Relaxed surfaces of K2SrTa2O7 (I4/mmm)

Miller indices refer to the conventional cell with roughly a = 4.0 Å, c = 21.8 Å. A slab's termination, or an adsorbate's site, needn't be the most stable one. Unless it was free, the lattice is the bulk crystal's, which may come from another functional.

A (001) slab (2 K, 7 O, 1 Sr and 2 Ta atoms), relaxed in r2SCAN:
12
Lattice="3.979 0 0 0 3.979 0 0 0 23.9734" pbc="T T F"
K 0 0 7.795
O 1.989 1.989 8.029
Ta 1.989 1.989 9.876
O 1.989 0 10.071
O 0 1.989 10.071
Sr 0 0 11.987
O 1.989 1.989 11.987
O 1.989 0 13.903
O 0 1.989 13.903
Ta 1.989 1.989 14.097
O 1.989 1.989 15.944
K 0 0 16.179

A (100) slab (12 K, 42 O, 6 Sr and 12 Ta atoms), relaxed in r2SCAN with the first 24 atoms held:
72
Lattice="3.979 0 0 0 21.7743 0 0 0 25.5075" pbc="T T F"
O 1.989 0 11.759
O 0 1.91 11.759
Ta 1.989 2.105 11.759
O 1.989 3.957 11.759
K 1.989 6.68 11.759
O 0 8.977 11.759
Sr 1.989 10.887 11.759
O 0 12.798 11.759
K 1.989 15.094 11.759
O 1.989 17.817 11.759
Ta 1.989 19.669 11.759
O 0 19.864 11.759
Sr 0 0 13.748
O 1.989 1.91 13.748
K 0 4.207 13.748
O 0 6.93 13.748
Ta 0 8.782 13.748
O 1.989 8.977 13.748
O 0 10.887 13.748
O 1.989 12.798 13.748
Ta 0 12.992 13.748
O 0 14.845 13.748
K 0 17.568 13.748
O 1.989 19.864 13.748
O 1.989 0 7.007
O 1.989 3.551 7.321
O 1.989 18.223 7.321
K 1.989 6.838 7.675
K 1.989 14.936 7.675
Ta 1.989 1.816 7.81
O 0 9.092 7.793
O 0 12.683 7.793
Ta 1.989 19.958 7.81
O 0 1.658 7.997
Sr 1.989 10.887 8.006
O 0 20.116 7.997
K 0 4.13 9.537
K 0 17.644 9.537
O 0 6.892 9.62
O 0 14.883 9.62
O 1.989 1.787 9.746
Ta 0 8.772 9.669
Ta 0 13.002 9.669
O 1.989 19.988 9.746
O 1.989 8.961 9.788
O 0 10.887 9.834
O 1.989 12.814 9.788
Sr 0 0 9.996
Sr 1.989 10.887 15.511
O 1.989 0 15.673
O 0 1.926 15.719
O 0 19.848 15.719
Ta 1.989 2.115 15.838
O 0 9.1 15.762
O 0 12.674 15.762
Ta 1.989 19.66 15.838
O 1.989 3.995 15.887
O 1.989 17.779 15.887
K 1.989 6.757 15.971
K 1.989 15.017 15.971
Sr 0 0 17.502
O 1.989 9.229 17.51
O 1.989 12.545 17.51
O 1.989 1.795 17.714
Ta 0 9.071 17.698
Ta 0 12.703 17.698
O 1.989 19.979 17.714
K 0 4.049 17.832
K 0 17.725 17.832
O 0 7.336 18.186
O 0 14.439 18.186
O 0 10.887 18.501

A (110) slab (8 K, 28 O, 4 Sr and 8 Ta atoms), relaxed in r2SCAN:
48
Lattice="5.6271 0 0 -2.8136 10.8872 0 0 0 26.8143" pbc="T T F"
O 1.111 1.865 8.099
O -1.703 9.022 8.099
O 3.152 0 8.773
K 0.014 4.222 8.856
K 2.828 6.665 8.856
O 3.026 3.727 8.954
O 0.212 7.161 8.954
Sr 5.558 0 9.183
Ta 2.58 1.953 9.167
Ta -0.233 8.934 9.167
O 4.346 1.793 10.486
O 1.533 9.094 10.486
O 1.578 1.791 10.764
O -1.235 9.097 10.764
O 0.037 3.961 11.83
O 2.85 6.927 11.83
K 2.799 4.194 11.918
K -0.015 6.693 11.918
Ta -0.097 2.119 11.969
Ta 2.717 8.768 11.969
O 0.05 0 12.148
Sr 2.817 0 12.142
O 4.126 2.028 13.299
O 1.312 8.86 13.299
O 1.312 2.028 13.515
O -1.502 8.86 13.515
Sr 0.003 0 14.672
O 2.864 0 14.666
Ta 2.717 2.119 14.845
Ta -0.097 8.768 14.845
K -0.015 4.194 14.897
K 2.799 6.693 14.897
O 2.85 3.961 14.985
O 0.037 6.927 14.985
O 4.392 1.791 16.05
O 1.578 9.097 16.05
O 1.533 1.793 16.328
O -1.281 9.094 16.328
Sr 2.744 0 17.631
Ta -0.233 1.953 17.647
Ta 2.58 8.934 17.647
O 0.212 3.727 17.86
O 3.026 7.161 17.86
O 0.339 0 18.041
K 2.828 4.222 17.958
K 0.014 6.665 17.958
O 3.924 1.865 18.715
O 1.111 9.022 18.715

A (112) slab (8 K, 28 O, 4 Sr and 8 Ta atoms), relaxed in r2SCAN:
48
Lattice="5.6271 0 0 0 11.2448 0 0 0 27.4123" pbc="T T F"
K 0.007 6.282 8.047
O 1.089 8.687 8.073
O 3.094 6.741 8.269
Ta 2.573 8.293 9.053
O 1.104 0.898 9.152
O 3.199 10.238 9.208
Sr 5.55 10.064 9.721
Ta 2.57 0.664 10.202
O 4.297 8.003 10.442
O 3.029 2.419 10.497
O 1.546 7.926 10.619
K 5.613 2.797 10.656
K 2.824 5.207 10.875
O 0.039 5.518 10.929
O 4.298 0.104 11.493
O 1.542 0.024 11.664
Ta 5.534 7.203 11.684
O 0.056 9.16 12.532
Sr 2.818 9.165 12.495
O 4.159 6.847 13.01
Ta 5.53 11.223 12.984
O 1.335 6.804 13.159
O 0.048 1.788 13.335
K 2.801 1.934 13.459
K 5.614 4.383 13.953
O 2.861 4.529 14.077
O 4.149 10.758 14.253
Ta 2.717 6.339 14.428
O 1.346 10.715 14.402
Sr 0.004 8.396 14.917
O 2.87 8.402 14.88
O 4.355 6.293 15.749
Ta 2.72 10.359 15.728
O 1.484 6.213 15.92
O 2.853 0.799 16.483
K 0.01 1.11 16.537
K 2.8 3.52 16.756
O 4.359 9.636 16.793
O 0.215 3.898 16.915
O 1.484 9.559 16.97
Ta 5.384 5.653 17.21
Sr 2.737 7.498 17.692
O 0.386 7.324 18.204
O 3.918 5.419 18.261
Ta 5.387 9.269 18.359
O 0.28 10.821 19.143
O 3.903 8.875 19.339
K 2.82 0.035 19.365

A (112) slab (12 K, 42 O, 6 Sr and 12 Ta atoms), relaxed in r2SCAN:
72
Lattice="5.6271 0 0 0 11.2448 0 0 0 32.8604" pbc="T T F"
K 0.019 6.225 8.117
O 1.103 8.616 8.095
O 3.108 6.682 8.334
O 1.117 0.855 9.101
Ta 2.587 8.248 9.089
O 3.212 10.193 9.18
Sr 5.556 10.028 9.698
Ta 2.583 0.636 10.156
O 3.029 2.397 10.445
O 4.3 7.978 10.49
K 5.621 2.778 10.606
O 1.547 7.912 10.657
K 2.835 5.205 10.959
O 0.047 5.507 11.067
O 4.303 0.095 11.444
O 1.546 0.001 11.614
Ta 5.554 7.23 11.756
O 0.041 9.176 12.541
Sr 2.802 9.168 12.545
Ta 5.55 11.221 12.926
O 4.163 6.907 13.102
O 1.346 6.9 13.236
O 0.056 1.795 13.269
K 2.808 1.985 13.411
K 5.607 4.418 13.895
O 2.813 4.596 14.052
O 4.164 10.782 14.221
O 1.352 10.725 14.336
Ta 2.763 6.388 14.479
O 2.843 8.473 15.001
Sr 5.618 8.451 15.091
Ta 2.763 10.502 15.679
O 4.277 6.283 15.846
O 1.464 6.252 15.967
K 5.604 1.266 16.148
O 2.815 1.022 16.21
K 2.791 3.643 16.713
O 0.002 3.887 16.65
O 4.277 9.902 16.893
O 1.464 9.871 17.014
Ta 5.577 5.651 17.181
Sr 2.804 7.702 17.769
O 0.03 7.681 17.859
Ta 5.577 9.765 18.381
O 4.165 5.429 18.524
O 1.35 5.372 18.639
O 0 0.313 18.808
K 2.793 0.491 18.966
K 5.621 2.924 19.449
O 2.869 3.114 19.592
O 4.159 9.253 19.624
O 1.35 9.246 19.759
Ta 2.737 4.933 19.934
O 2.854 6.978 20.32
Sr 5.616 6.986 20.316
Ta 2.74 8.924 21.105
O 4.359 4.908 21.247
O 1.489 4.814 21.416
O 2.86 10.647 21.793
K 0.021 10.949 21.901
O 4.361 8.242 22.204
K 2.807 2.131 22.254
O 0.216 2.512 22.416
O 1.486 8.176 22.37
Ta 5.396 4.273 22.705
Sr 2.742 6.125 23.163
O 0.399 5.96 23.681
O 3.93 4.054 23.759
Ta 5.401 7.906 23.772
O 0.295 9.471 24.526
K 2.832 9.929 24.744
O 3.917 7.538 24.765

A (312) slab (18 K, 63 O, 9 Sr and 18 Ta atoms), relaxed in r2SCAN with the first 38 atoms held:
108
Lattice="11.2448 0 0 -2.8159 12.2635 0 0 0 26.5255" pbc="T T F"
K 1.257 10.617 11.246
K 5.06 5.035 11.53
O 0.794 2.119 11.607
O -0.614 8.251 11.607
O 3.893 11.222 11.558
Ta 5.687 11.634 11.771
Sr 9.133 5.97 12.013
O 7.725 12.102 12.013
Ta 1.334 0.306 12.255
O 7.635 3.69 12.418
O 6.227 9.821 12.418
O 3.128 0.718 12.467
K 1.961 6.905 12.496
K 5.764 1.324 12.78
O 4.597 7.511 12.808
O 0.09 4.539 12.857
O -1.318 10.671 12.857
Ta 6.391 7.922 13.021
Sr 9.837 2.259 13.263
O 8.429 8.39 13.263
Ta -0.778 8.859 13.504
K 2.665 3.194 13.746
O 6.931 6.11 13.668
O 1.016 9.27 13.717
O 5.523 12.242 13.668
K 3.652 9.876 14.03
O 0.794 0.828 14.107
O 5.301 3.799 14.058
O -0.614 6.96 14.107
Ta 7.095 4.211 14.271
O 9.133 4.679 14.513
Sr 7.725 10.811 14.513
Ta -0.074 5.147 14.754
O 7.635 2.399 14.918
O 6.227 8.53 14.918
O 1.72 5.559 14.967
K 0.553 11.746 14.996
K 4.356 6.164 15.28
O 5.461 11.016 7.087
K 6.353 3.779 7.493
O 7.788 6.103 7.674
O 8.473 10.778 7.86
O 1.415 0.808 8.013
O 0.066 6.894 8.056
Ta 6.7 10.319 8.155
Sr 9.878 4.905 8.379
K 2.511 5.729 8.53
O 6.505 8.486 8.556
Ta -0.855 11.44 8.601
O 8.518 2.735 8.668
O 0.952 11.671 8.66
K 6.482 0.068 8.793
O 5.176 5.894 8.951
O 0.657 3.59 9.113
Ta 6.833 6.59 9.153
O -0.827 9.405 9.2
Sr 10.657 1.394 9.459
Ta 0.129 7.779 9.659
K 3.25 2.112 9.794
O 6.317 11.065 9.849
O 1.886 8.125 9.95
O 6.05 2.711 10.09
O 7.741 5.087 10.08
K 4.341 8.722 10.335
Ta 7.857 3.064 10.43
O -1.381 11.837 10.383
O -0.13 5.925 10.477
O 9.839 3.52 10.875
Ta 0.613 4.068 10.939
Sr 8.493 9.679 10.983
O 8.323 1.22 11.086
O 7 7.464 11.073
O 2.41 4.52 11.151
O 0.106 3.298 15.439
O 3.203 12.261 15.374
Sr 8.365 7.102 15.542
O -1.387 9.317 15.452
Ta 7.816 0.45 15.586
O 9.835 0.998 15.65
O 5.743 10.856 16.048
Ta 0.572 1.454 16.096
O 6.994 4.944 16.142
K 1.272 8.059 16.19
O 2.379 1.807 16.436
O -2.128 11.694 16.446
O 3.727 8.656 16.575
K 5.179 2.405 16.731
O -0.704 5.716 16.677
Ta 5.484 9.002 16.867
Sr 9.017 3.123 17.067
O 6.44 7.376 17.326
O 7.772 0.928 17.413
Ta -1.22 10.191 17.372
O 0.437 10.887 17.575
K 1.947 4.45 17.732
O -0.089 1.783 17.857
O 4.661 5.11 17.866
Ta 6.468 5.341 17.925
O -0.892 8.295 17.97
K 3.102 11.052 17.996
Sr 6.98 11.876 18.147
Ta -1.087 6.462 18.37
O 7.014 3.71 18.513
O 5.547 9.887 18.469
O 8.385 6.003 18.665
O -2.175 10.678 18.852
K 2.076 0.739 19.032
O 0.152 5.765 19.439

A (101) slab (12 K, 42 O, 6 Sr and 12 Ta atoms), relaxed in r2SCAN with the first 26 atoms held:
72
Lattice="7.958 0 0 -1.9895 11.0674 0 0 0 27.3025" pbc="T T F"
K 1.989 5.499 11.694
K 5.968 5.499 11.694
O 0 7.758 12.107
O 3.979 7.758 12.107
Sr 1.989 9.637 12.45
Sr 5.968 9.637 12.45
O 1.989 0.449 12.794
O 5.968 0.449 12.794
K 0 2.708 13.207
K 3.979 2.708 13.207
O 0 5.386 13.696
O 3.979 5.386 13.696
Ta 0 7.208 14.029
Ta 3.979 7.208 14.029
O 1.989 7.4 14.064
O 5.968 7.4 14.064
O 0 9.279 14.407
O 3.979 9.279 14.407
O 0 0.091 14.751
O 3.979 0.091 14.751
Ta 1.989 0.283 14.786
Ta 5.968 0.283 14.786
O 1.989 2.105 15.119
O 5.968 2.105 15.119
K 1.989 4.783 15.608
K 5.968 4.783 15.608
K 1.989 6.733 7.703
O 0.106 8.651 8.252
O 3.873 8.654 8.253
Sr 1.989 10.337 8.769
Sr 5.968 10.282 8.758
O 1.993 1.078 8.868
O 5.965 1.077 8.872
K -0.015 3.38 9.367
K 3.994 3.387 9.351
O 0.158 6.1 9.688
O 3.82 6.101 9.683
Ta -0.001 7.927 9.994
Ta 3.98 7.927 9.994
O 5.968 8.056 10.153
O 1.989 8.21 10.242
O -0.087 10.001 10.591
O 4.066 10.003 10.593
Ta 1.985 1.014 10.758
Ta 5.972 1.011 10.761
O 3.979 0.765 10.862
O 0 0.881 10.866
O 2.021 2.853 11.162
O 5.938 2.856 11.163
O 0.013 7.089 16.087
O 3.968 7.085 16.088
Sr 1.991 8.932 16.114
Sr 5.967 8.938 16.112
O 3.983 10.616 16.729
O -0.004 10.65 16.751
K 0.104 1.839 17.61
K 3.878 1.829 17.609
O 1.987 6.799 17.83
O 5.973 6.956 17.8
Ta -0.007 6.717 17.997
Ta 3.987 6.746 18.007
O -0.15 4.948 18.413
O 1.999 10.128 18.437
O 4.127 4.99 18.472
O 5.958 10.122 18.454
Ta -0.002 10.224 18.638
Ta 3.978 10.309 18.607
O 0.016 8.29 19.135
O 3.963 8.349 19.088
O 5.965 0.909 19.329
O 1.992 0.708 19.511
K 5.967 3.805 19.946

A (101) slab (6 K, 21 O, 3 Sr and 6 Ta atoms), relaxed in r2SCAN with the first 14 atoms held:
36
Lattice="3.979 0 0 -1.9895 11.0674 0 0 0 26.813" pbc="T T F"
K 0 3.423 11.205
O 0 6.102 11.694
Ta 0 7.924 12.027
O 1.989 8.115 12.062
O 0 9.995 12.406
O 0 0.806 12.749
Ta 1.989 0.998 12.784
O 1.989 2.82 13.117
K 1.989 5.499 13.606
O 0 7.758 14.019
Sr 1.989 9.637 14.363
O 1.989 0.449 14.706
K 0 2.708 15.119
O 0 5.386 15.608
O 0 7.471 7.186
K 1.989 5.766 7.461
O 0 10.88 7.732
Ta 0 8.956 8.201
O 1.989 3.128 8.269
O 1.989 9.085 8.383
Ta 1.989 1.423 8.813
O 0 1.256 9.061
O 0 8.674 10.12
Sr 1.989 10.292 10.662
O 1.989 1.156 10.785
O 1.989 7.428 15.949
Ta 0 7.211 15.968
O 0 9.316 16.258
O 0 0.12 16.657
Ta 1.989 0.26 16.746
O 1.989 2.104 17.22
K 1.989 4.92 17.377
O 0 7.142 17.903
Sr 1.989 8.906 18.018
O 0 10.685 18.584
K 0 1.464 19.006
